Relaxed structures from a DFT study of these cases:
- trimethylgallium adsorbed on a full inhibitor layer of (dimethylamino)trimethylsilane (bound by SiMe3(NMe2) + H* → SiC3H9* + C2H7N; 2.7 per nm²) on amorphous Al2O3 with 7.2 OH per nm²
- the reaction O-H* + GaMe3 → O-GaMe2* + CH4 (GaMe3 = trimethylgallium) at a full inhibitor layer of (dimethylamino)trimethylsilane (bound by SiMe3(NMe2) + H* → SiC3H9* + C2H7N; 2.7 per nm²) on amorphous Al2O3 with 7.2 OH per nm²
- the reaction O-[C3H9Si]* + GaMe3 → O-GaMe2* + [C3H9Si]Me (GaMe3 = trimethylgallium) at a full inhibitor layer of (dimethylamino)trimethylsilane (bound by SiMe3(NMe2) + H* → SiC3H9* + C2H7N; 2.7 per nm²) on amorphous Al2O3 with 7.2 OH per nm²
- trimethylgallium adsorbed on a full inhibitor layer of (dimethylamino)trimethylsilane (bound by SiMe3(NMe2) + H* → SiC3H9* + C2H7N; 2.7 per nm²), less one molecule per cell, on amorphous Al2O3 with 7.2 OH per nm²
- the reaction O-H* + GaMe3 → O-GaMe2* + CH4 (GaMe3 = trimethylgallium) at a full inhibitor layer of (dimethylamino)trimethylsilane (bound by SiMe3(NMe2) + H* → SiC3H9* + C2H7N; 2.7 per nm²), less one molecule per cell, on amorphous Al2O3 with 7.2 OH per nm²
- the reaction O-[C3H9Si]* + GaMe3 → O-GaMe2* + [C3H9Si]Me (GaMe3 = trimethylgallium) at a full inhibitor layer of (dimethylamino)trimethylsilane (bound by SiMe3(NMe2) + H* → SiC3H9* + C2H7N; 2.7 per nm²), less one molecule per cell, on amorphous Al2O3 with 7.2 OH per nm²

They can include metastable forms and reference structures, such as a clean host or a free molecule. Learned potentials proposed many of the starting structures, and made any amorphous part.

A slab (Al36C8GaH35O61Si2), relaxed in r2SCAN+rVV10 with the first 52 atoms held:
143
Lattice="10.3634 0 0 -0.0736 10.699 0 0 0 27.5" pbc="T T F"
H 0.559 4.656 6
H 9.607 0.713 6.199
H 5.632 10.403 6.731
O 0.467 5.129 6.829
O 9.748 10.666 6.761
H 9.216 6.821 7.071
O 5.081 10.394 7.52
H 5.85 3.325 7.611
H 1.074 0.032 7.696
O 8.667 6.339 7.703
O 9.895 2.857 7.856
O 7.309 9.059 7.923
O 7.394 1.112 8.008
O 5.21 2.731 8.013
O 2.407 3.369 8.13
Al 9.449 4.684 8.081
Al 1.776 5.05 8.104
O 2.843 6.349 8.106
Al 8.641 10.293 8.097
O 1.708 0.529 8.281
Al 1.059 2.227 8.485
Al 5.694 1.061 8.626
O 7.882 4.029 8.639
O 9.609 8.793 8.656
Al 8.473 2.212 8.85
Al 5.698 9.097 8.78
Al 8.071 7.672 8.858
O 3.776 9.044 9.201
Al 3.864 3.176 9.336
O 0.419 4.942 9.326
O 9.387 0.712 9.424
Al 3.141 7.388 9.432
O 4.031 1.361 9.509
O 6.329 7.542 9.528
Al 2.936 10.63 9.5
O 5.972 10.427 9.972
Al 6.879 4.149 10.114
O 0.801 2.328 10.245
O 5.134 4.168 10.174
Al 10.305 8.272 10.16
O 1.593 7.613 10.329
O 9.011 7.104 10.36
O 7.605 2.534 10.503
O 2.728 4.054 10.619
Al 0.226 0.58 10.739
O 4.096 6.629 10.674
Al 0.954 4.024 10.781
O 1.936 10.629 10.955
O 7.274 5.504 11.122
Al 5.875 6.843 11.183
O 9.971 9.604 11.252
Al 4.009 4.947 11.604
Al 8.889 5.923 11.693
Al 5.924 10.14 11.665
O 10.069 4.552 11.962
Al 8.056 1.795 12.068
Al 1.981 7.273 12.074
O 9.795 1.355 12.206
O 6.338 8.424 12.187
O 7.14 0.399 12.48
O 2.467 5.647 12.563
O 5.228 5.956 12.613
O 4.419 10.55 12.57
O 0.275 7.456 12.683
Al 2.542 10.385 12.697
O 4.495 3.578 12.813
Al 10.066 9.16 12.901
O 2.746 8.519 13.06
O 7.584 3.057 13.182
O 2.292 1.427 13.309
O 8.625 5.939 13.496
O 0.877 10.228 13.544
Al 0.383 1.227 13.733
Al 3.492 2.543 13.79
Al 6.003 3.286 13.826
Al 9.713 4.35 13.828
Al 7.044 8.537 13.845
O 8.8 8.632 13.977
Al 5.118 0.117 14.243
Al 2.255 5.387 14.293
Al 5.136 6.142 14.31
O 0.231 2.894 14.406
Al 9.944 7.057 14.436
O 5.008 1.866 14.532
O 0.556 5.54 14.539
H 1.589 3.335 14.818
O 2.567 3.709 14.791
O 6.49 7.153 14.783
O 6.535 9.996 14.781
O 6.026 4.71 14.918
O 3.489 6.552 14.871
Al 2.836 8.323 14.922
O 9.406 0.856 14.955
O 3.698 9.957 15.037
Al 7.636 5.63 15.06
O 0.989 8.051 15.22
O 8.634 4.171 15.319
Al 7.977 10.682 15.647
Al 9.212 2.533 15.786
O 8.843 6.759 15.928
H 0.74 8.438 16.068
O 7.582 1.627 16.277
H 8.498 7.611 16.255
H 0.999 0.098 16.389
H 1.903 1.583 16.661
O 3.095 8.399 16.779
O 8.355 9.477 16.832
Ga 3.382 10.316 16.946
C 1.764 0.559 17.018
H 7.022 1.84 17.025
H 0.922 5.593 16.982
O 10.023 2.69 17.3
H 2.26 4.494 17.375
H 2.702 7.782 17.401
H 5.885 10.28 17.535
C 1.373 4.992 17.776
C 5.075 0.081 17.928
H 5.211 1.166 17.895
H 1.35 0.654 18.021
H -0.036 7.499 18.108
H 8.526 5.201 18.228
H 0.711 9.107 18.307
Si 0.128 3.746 18.433
Si 8.596 9.239 18.439
H 7.3 7.122 18.505
H 1.696 5.658 18.583
C 10.278 8.444 18.657
H 9.208 0.914 18.854
H 6.298 8.481 19.017
H 4.895 10.502 18.979
C 8.999 4.681 19.065
C 7.3 8.053 19.076
C 8.592 0.161 19.355
H 7.569 0.542 19.403
H 1.89 2.383 19.549
H 8.263 4.002 19.505
H 0.116 8.219 19.708
H 9.255 5.431 19.817
C 0.959 2.863 19.862
H 7.49 7.787 20.12
H 0.318 2.097 20.304
H 8.95 0.053 20.382
H 1.209 3.578 20.65

A slab (Al36C6H30O61Si2), relaxed in r2SCAN+rVV10 with the first 52 atoms held:
135
Lattice="10.3634 0 0 -0.0736 10.699 0 0 0 27.5" pbc="T T F"
H 0.559 4.656 6
H 9.607 0.713 6.199
H 5.632 10.403 6.731
O 0.467 5.129 6.829
O 9.748 10.666 6.761
H 9.216 6.821 7.071
O 5.081 10.394 7.52
H 5.85 3.325 7.611
H 1.074 0.032 7.696
O 8.667 6.339 7.703
O 9.895 2.857 7.856
O 7.309 9.059 7.923
O 7.394 1.112 8.008
O 5.21 2.731 8.013
O 2.407 3.369 8.13
Al 9.449 4.684 8.081
Al 1.776 5.05 8.104
O 2.843 6.349 8.106
Al 8.641 10.293 8.097
O 1.708 0.529 8.281
Al 1.059 2.227 8.485
Al 5.694 1.061 8.626
O 7.882 4.029 8.639
O 9.609 8.793 8.656
Al 8.473 2.212 8.85
Al 5.698 9.097 8.78
Al 8.071 7.672 8.858
O 3.776 9.044 9.201
Al 3.864 3.176 9.336
O 0.419 4.942 9.326
O 9.387 0.712 9.424
Al 3.141 7.388 9.432
O 4.031 1.361 9.509
O 6.329 7.542 9.528
Al 2.936 10.63 9.5
O 5.972 10.427 9.972
Al 6.879 4.149 10.114
O 0.801 2.328 10.245
O 5.134 4.168 10.174
Al 10.305 8.272 10.16
O 1.593 7.613 10.329
O 9.011 7.104 10.36
O 7.605 2.534 10.503
O 2.728 4.054 10.619
Al 0.226 0.58 10.739
O 4.096 6.629 10.674
Al 0.954 4.024 10.781
O 1.936 10.629 10.955
O 7.274 5.504 11.122
Al 5.875 6.843 11.183
O 9.971 9.604 11.252
Al 4.009 4.947 11.604
Al 5.878 10.122 11.641
Al 8.893 5.927 11.702
O 10.065 4.55 11.953
Al 8.006 1.817 12.091
Al 1.993 7.276 12.082
O 9.727 1.312 12.204
O 6.369 8.455 12.198
O 4.379 10.545 12.5
O 6.869 0.558 12.58
O 2.479 5.65 12.568
O 5.236 5.975 12.621
O 0.281 7.435 12.668
Al 2.546 10.395 12.687
O 4.495 3.599 12.803
Al 10.098 9.138 12.902
O 2.746 8.53 13.073
O 7.608 3.121 13.177
O 2.299 1.438 13.298
O 8.624 5.928 13.508
O 0.889 10.236 13.527
Al 0.375 1.221 13.716
Al 3.507 2.546 13.788
Al 6.013 3.342 13.807
Al 9.699 4.342 13.824
Al 7.071 8.522 13.878
Al 5.356 0.234 14.039
O 8.823 8.612 13.963
Al 2.26 5.394 14.303
Al 5.143 6.158 14.324
O 0.22 2.885 14.36
Al 9.958 7.045 14.448
O 5.058 1.913 14.497
O 0.556 5.521 14.535
H 1.621 3.336 14.833
O 2.581 3.709 14.792
O 6.502 7.154 14.806
O 6.622 10.004 14.791
O 6.036 4.726 14.928
O 3.498 6.553 14.881
Al 2.851 8.344 14.947
O 3.886 10 14.909
O 9.427 0.836 14.95
Al 7.652 5.624 15.091
O 0.988 8.043 15.188
O 8.65 4.155 15.353
Al 8.036 10.662 15.701
Al 9.269 2.514 15.781
O 8.86 6.751 15.94
H 3.901 10.081 15.879
H 0.817 8.374 16.081
O 7.644 1.61 16.329
H 8.538 7.604 16.291
O 3.059 8.602 16.693
O 8.406 9.441 16.858
H 0.971 5.508 17.039
H 7.09 1.866 17.068
O 10.221 2.562 17.215
H 2.926 7.878 17.305
H 2.383 4.486 17.385
C 1.466 4.907 17.807
H 8.666 4.994 18.309
H 0.057 7.632 18.295
Si 0.3 3.566 18.411
Si 8.562 9.245 18.484
H 0.684 9.286 18.459
H 1.749 5.57 18.63
H 7.433 7.034 18.566
H 6.273 8.351 18.776
C 10.279 8.589 18.808
H 8.991 0.958 18.903
C 7.278 8.008 19.037
C 9.144 4.416 19.105
C 8.361 0.18 19.343
H 7.316 0.496 19.264
H 2.025 2.046 19.328
H 8.417 3.695 19.489
C 1.167 2.583 19.744
H 9.384 5.109 19.916
H 0.092 8.41 19.872
H 7.308 7.85 20.119
H 0.504 1.842 20.196
H 8.596 0.116 20.409
H 1.536 3.231 20.543

A slab (Al36C9GaH39O61Si2), relaxed in r2SCAN+rVV10 with the first 52 atoms held:
148
Lattice="10.3634 0 0 -0.0736 10.699 0 0 0 27.5" pbc="T T F"
H 0.559 4.656 6
H 9.607 0.713 6.199
H 5.632 10.403 6.731
O 0.467 5.129 6.829
O 9.748 10.666 6.761
H 9.216 6.821 7.071
O 5.081 10.394 7.52
H 5.85 3.325 7.611
H 1.074 0.032 7.696
O 8.667 6.339 7.703
O 9.895 2.857 7.856
O 7.309 9.059 7.923
O 7.394 1.112 8.008
O 5.21 2.731 8.013
O 2.407 3.369 8.13
Al 9.449 4.684 8.081
Al 1.776 5.05 8.104
O 2.843 6.349 8.106
Al 8.641 10.293 8.097
O 1.708 0.529 8.281
Al 1.059 2.227 8.485
Al 5.694 1.061 8.626
O 7.882 4.029 8.639
O 9.609 8.793 8.656
Al 8.473 2.212 8.85
Al 5.698 9.097 8.78
Al 8.071 7.672 8.858
O 3.776 9.044 9.201
Al 3.864 3.176 9.336
O 0.419 4.942 9.326
O 9.387 0.712 9.424
Al 3.141 7.388 9.432
O 4.031 1.361 9.509
O 6.329 7.542 9.528
Al 2.936 10.63 9.5
O 5.972 10.427 9.972
Al 6.879 4.149 10.114
O 0.801 2.328 10.245
O 5.134 4.168 10.174
Al 10.305 8.272 10.16
O 1.593 7.613 10.329
O 9.011 7.104 10.36
O 7.605 2.534 10.503
O 2.728 4.054 10.619
Al 0.226 0.58 10.739
O 4.096 6.629 10.674
Al 0.954 4.024 10.781
O 1.936 10.629 10.955
O 7.274 5.504 11.122
Al 5.875 6.843 11.183
O 9.971 9.604 11.252
Al 4.009 4.947 11.604
Al 5.881 10.123 11.64
Al 8.89 5.926 11.704
O 10.069 4.558 11.955
Al 8.004 1.822 12.093
Al 1.998 7.28 12.082
O 9.721 1.303 12.205
O 6.375 8.458 12.197
O 4.378 10.545 12.494
O 6.862 0.568 12.578
O 2.476 5.649 12.562
O 5.238 5.975 12.617
O 0.295 7.45 12.688
Al 2.547 10.397 12.689
O 4.494 3.605 12.811
Al 10.093 9.147 12.903
O 2.764 8.527 13.073
O 7.606 3.129 13.171
O 2.299 1.438 13.301
O 8.634 5.941 13.512
O 0.894 10.233 13.525
Al 0.366 1.215 13.719
Al 3.503 2.551 13.791
Al 6.017 3.344 13.814
Al 9.705 4.354 13.831
Al 7.078 8.53 13.878
Al 5.352 0.246 14.028
O 8.83 8.628 13.98
O 0.214 2.884 14.34
Al 2.264 5.388 14.294
Al 5.154 6.151 14.32
O 5.054 1.919 14.502
Al 9.98 7.059 14.463
O 0.567 5.528 14.55
H 1.605 3.336 14.821
O 2.57 3.705 14.797
O 6.506 7.158 14.798
O 6.609 10.011 14.78
O 6.049 4.729 14.933
O 3.508 6.533 14.87
Al 2.883 8.333 14.937
O 3.863 10.027 14.902
O 9.441 0.813 14.971
Al 7.664 5.634 15.1
O 1.027 8.052 15.219
O 8.666 4.169 15.355
Al 8.078 0 15.71
Al 9.291 2.527 15.796
O 8.871 6.776 15.939
H 3.901 10.1 15.871
H 0.875 8.315 16.137
O 7.627 1.67 16.269
H 8.547 7.61 16.322
O 3.205 8.531 16.676
H 7.018 1.963 16.949
O 8.22 9.525 16.968
O 10.275 2.572 17.19
H 3.117 7.783 17.267
H 3.58 2.762 17.354
H 5.868 7.5 17.384
H 5.402 10.652 17.454
Ga 1.309 1.777 17.942
H 7.904 3.946 17.898
H 0.222 5.048 17.866
H 1.912 10.016 17.924
H 0.135 10.177 17.942
C 2.898 2.891 18.201
H 2.626 3.946 18.249
H 7.306 6.792 18.152
C 6.547 7.573 18.238
Si 7.307 9.277 18.318
C 1.069 10.572 18.344
C 5.913 10.535 18.414
H 9.842 6.531 18.47
H 6.332 0.818 18.746
C -0.027 5.604 18.772
C 7.694 4.002 18.968
H 3.442 2.613 19.106
H 6.845 4.67 19.12
H 5.97 7.366 19.144
H 5.153 10.203 19.127
H 7.399 3.006 19.311
H 0.897 5.873 19.294
H 1.076 10.413 19.425
H 10 2.212 19.847
H 9.188 8.723 19.845
C 8.361 9.436 19.847
Si 9.239 4.573 19.882
H 8.79 10.438 19.928
C 10.167 3.061 20.516
H 0.879 3.244 20.594
H 7.764 9.254 20.746
H 8.169 6.5 21.032
C 8.713 5.609 21.356
H 9.814 2.76 21.506
H 9.573 5.944 21.941
H 8.057 5.046 22.024

A slab (Al36C5GaH27O61Si), relaxed in r2SCAN+rVV10 with the first 52 atoms held:
131
Lattice="10.3634 0 0 -0.0736 10.699 0 0 0 27.5" pbc="T T F"
H 0.559 4.656 6
H 9.607 0.713 6.199
H 5.632 10.403 6.731
O 0.467 5.129 6.829
O 9.748 10.666 6.761
H 9.216 6.821 7.071
O 5.081 10.394 7.52
H 5.85 3.325 7.611
H 1.074 0.032 7.696
O 8.667 6.339 7.703
O 9.895 2.857 7.856
O 7.309 9.059 7.923
O 7.394 1.112 8.008
O 5.21 2.731 8.013
O 2.407 3.369 8.13
Al 9.449 4.684 8.081
Al 1.776 5.05 8.104
O 2.843 6.349 8.106
Al 8.641 10.293 8.097
O 1.708 0.529 8.281
Al 1.059 2.227 8.485
Al 5.694 1.061 8.626
O 7.882 4.029 8.639
O 9.609 8.793 8.656
Al 8.473 2.212 8.85
Al 5.698 9.097 8.78
Al 8.071 7.672 8.858
O 3.776 9.044 9.201
Al 3.864 3.176 9.336
O 0.419 4.942 9.326
O 9.387 0.712 9.424
Al 3.141 7.388 9.432
O 4.031 1.361 9.509
O 6.329 7.542 9.528
Al 2.936 10.63 9.5
O 5.972 10.427 9.972
Al 6.879 4.149 10.114
O 0.801 2.328 10.245
O 5.134 4.168 10.174
Al 10.305 8.272 10.16
O 1.593 7.613 10.329
O 9.011 7.104 10.36
O 7.605 2.534 10.503
O 2.728 4.054 10.619
Al 0.226 0.58 10.739
O 4.096 6.629 10.674
Al 0.954 4.024 10.781
O 1.936 10.629 10.955
O 7.274 5.504 11.122
Al 5.875 6.843 11.183
O 9.971 9.604 11.252
Al 4.009 4.947 11.604
Al 5.88 10.122 11.64
Al 8.89 5.924 11.706
O 10.07 4.556 11.957
Al 8.003 1.822 12.093
Al 1.997 7.28 12.082
O 9.72 1.302 12.208
O 6.376 8.457 12.195
O 4.377 10.545 12.492
O 6.861 0.567 12.578
O 2.476 5.651 12.561
O 5.239 5.973 12.616
O 0.294 7.45 12.688
Al 2.546 10.398 12.691
O 4.493 3.606 12.81
Al 10.093 9.146 12.903
O 2.762 8.527 13.072
O 7.605 3.127 13.172
O 2.298 1.438 13.303
O 8.636 5.939 13.514
O 0.893 10.233 13.528
Al 0.362 1.214 13.724
Al 3.502 2.551 13.79
Al 6.016 3.345 13.811
Al 9.707 4.35 13.837
Al 7.078 8.528 13.877
Al 5.35 0.247 14.024
O 8.83 8.627 13.982
Al 2.265 5.387 14.293
Al 5.157 6.149 14.319
O 0.217 2.882 14.351
O 5.053 1.92 14.502
Al 9.981 7.058 14.464
O 0.568 5.528 14.55
H 1.602 3.335 14.818
O 2.569 3.705 14.793
O 6.509 7.156 14.797
O 6.603 10.008 14.777
O 6.05 4.727 14.934
O 3.511 6.533 14.869
Al 2.884 8.333 14.934
O 3.856 10.034 14.899
O 9.439 0.812 14.98
Al 7.668 5.632 15.103
O 1.031 8.052 15.219
O 8.663 4.165 15.357
Al 8.001 10.691 15.71
Al 9.282 2.529 15.815
O 8.878 6.771 15.944
H 3.897 10.102 15.869
H 0.88 8.318 16.136
O 7.619 1.658 16.275
H 8.555 7.605 16.328
O 3.213 8.53 16.672
H 6.979 1.937 16.93
O 8.2 9.502 16.96
O 10.258 2.543 17.215
H 3.544 2.601 17.215
H 5.839 7.474 17.311
H 3.182 7.77 17.252
H 5.403 10.671 17.438
Ga 1.279 1.671 17.89
H 1.844 9.911 17.942
H 0.064 10.086 17.892
C 2.933 2.696 18.118
H 7.235 6.745 18.143
C 6.486 7.541 18.189
H 2.722 3.756 18.26
Si 7.269 9.235 18.295
C 0.989 10.479 18.318
C 5.899 10.518 18.401
H 6.344 0.783 18.759
H 3.524 2.324 18.956
H 5.871 7.356 19.074
H 5.123 10.191 19.098
H 0.954 10.34 19.402
H 9.118 8.617 19.83
C 8.306 9.347 19.837
H 8.751 10.339 19.942
H 7.693 9.158 20.723
